Relaxed crystal structures

HfTi2B2C2 (R-3m), relaxed in r2SCAN:
{"group": "R-3m", "cell": {"a": 3.119, "c": 25.286}, "sites": [["Hf", "3a", 0, 0, 0], ["Ti", "6c", 0, 0, 0.434], ["B", "6c", 0, 0, 0.1649], ["C", "6c", 0, 0, 0.2785]]}

Ti2B2C (Cmcm), relaxed in r2SCAN:
{"group": "Cmcm", "cell": {"a": 3.229, "b": 18.626, "c": 2.923}, "sites": [["Ti", "4c", 0, 0.4303, 0.25], ["Ti", "4c", 0, 0.7047, 0.25], ["B", "4c", 0, 0.0238, 0.25], ["B", "4c", 0, 0.1179, 0.25], ["C", "4c", 0, 0.8347, 0.25]]}
